Relaxed surfaces of ZnHgSi2As4 (I-4)

Miller indices refer to the conventional cell with roughly a = 5.8 Å, c = 10.8 Å. A slab's termination, or an adsorbate's site, needn't be the most stable one. Unless it was free, the lattice is the bulk crystal's, which may come from another functional.

A (110) slab (12 As, 3 Hg, 6 Si and 3 Zn atoms), relaxed in r2SCAN+rVV10 with the first 8 atoms held:
24
Lattice="6.8123 0 0 -2.0016 6.5117 0 0 0 24.4704" pbc="T T F"
As 0.182 2.452 11.118
Zn 0 0 11.272
Si 2.405 3.256 11.272
As 2.52 5.617 11.425
As 3.368 2.353 13.239
Si 3.406 0 13.296
Hg -1.001 3.256 13.296
As -0.856 5.856 13.352
As 2.545 5.736 6.636
As -0.124 2.419 7.205
Zn 2.11 3.544 7.64
Si 6.346 0.111 7.719
Hg 1.625 6.442 9.056
Si -1.001 3.283 9.219
As -0.937 5.653 9.205
As 3.558 2.571 9.338
As 2.595 5.702 15.152
Si 6.806 0.012 15.321
Zn 2.533 3.251 15.414
As 0.175 2.379 15.52
Si 5.37 3.387 16.82
Hg 3.09 0.305 16.971
As -1.241 5.649 17.366
As 3.412 2.736 17.716

A (121) slab (20 As, 5 Hg, 10 Si and 5 Zn atoms), relaxed in r2SCAN+rVV10 with the first 14 atoms held:
40
Lattice="6.8123 0 0 0.4038 10.5731 0 0 0 26.2854" pbc="T T F"
Hg 1.405 9.89 11.113
As 2.291 3.867 11.252
Zn 6.812 3.1 11.736
As 1.26 7.466 12.056
Si 5.812 6.882 12.36
As 6.63 0.893 12.817
Si 4.407 0.092 12.983
As 5.849 4.73 13.313
Hg 3.406 3.875 13.606
As 4.696 8.425 13.745
Zn 2.405 7.657 14.229
As 3.262 1.45 14.549
Si 1.001 0.867 14.853
As 2.223 5.45 15.31
As 3.141 9.852 7.432
As 6.343 9.859 7.501
As 2.096 1.613 7.931
As 1.668 6.497 8.273
Si 1.363 8.857 8.538
Hg 6.326 5.221 8.932
Si 0.125 0.787 9.008
Zn 4.757 9.18 9.224
As 5.673 2.768 9.573
Si 3.394 2.227 9.886
As 4.67 6.899 10.277
Si 2.438 6.11 10.46
As 3.499 0.138 10.916
Si 6.823 4.637 15.425
As 1.385 9.281 15.828
As 6.547 2.375 16.198
Hg 5.576 8.781 16.184
As 5.589 6.071 16.811
Zn 4.209 1.658 16.859
Si 3.418 5.337 17.417
Si 3.01 9.006 17.508
Hg 1.477 2.738 17.965
Zn 0.553 6.542 18.233
As 4.771 10.209 18.255
As 3.757 3.385 18.663
As 2.724 7.108 18.903

A (102) slab (24 As, 6 Hg, 12 Si and 6 Zn atoms), relaxed in r2SCAN+rVV10 with the first 16 atoms held:
48
Lattice="5.7247 0 0 0 15.8486 0 0 0 24.2715" pbc="T T F"
As 4.362 13.761 11.028
Si 0 3.789 11.174
As 4.225 5.621 11.234
Hg 0 7.751 11.174
As 4.145 9.822 11.169
Zn 0 11.713 11.174
Si 0 15.675 11.174
As 4.442 1.799 11.264
As 1.5 3.768 13.008
As 1.282 15.679 13.149
Zn 2.862 1.721 13.153
Si 2.862 5.683 13.153
As 1.58 7.655 13.243
Si 2.862 9.645 13.153
As 1.363 11.478 13.213
Hg 2.862 13.607 13.153
As 4.344 2.09 6.654
As 3.79 13.993 6.971
As 4.307 5.883 7.127
As 4.177 9.625 7.228
Zn 5.221 0.002 7.615
Hg 5.341 12.045 7.584
Si 5.282 3.85 7.696
Si 5.362 7.786 7.985
Hg 3.066 1.811 9.003
As 1.627 7.848 9.078
Si 2.901 13.79 9.11
As 1.305 3.852 9.226
Zn 2.86 5.737 9.177
Si 2.882 9.864 9.173
As 1.375 15.633 9.225
As 1.573 11.806 9.269
As 4.331 9.645 15.048
As 4.304 1.55 15.135
As 4.16 5.705 15.124
Si 5.707 15.467 15.123
Hg 0.109 3.672 15.246
Zn 0.051 7.662 15.22
Si 0.062 11.541 15.225
As 4.44 13.504 15.236
Si 2.521 1.597 16.562
Si 2.361 5.525 16.614
Zn 2.436 13.457 16.594
Hg 2.318 9.415 16.779
As 1.261 15.589 17.107
As 1.052 11.617 17.318
As 1.091 7.187 17.444
As 1.612 3.503 17.515
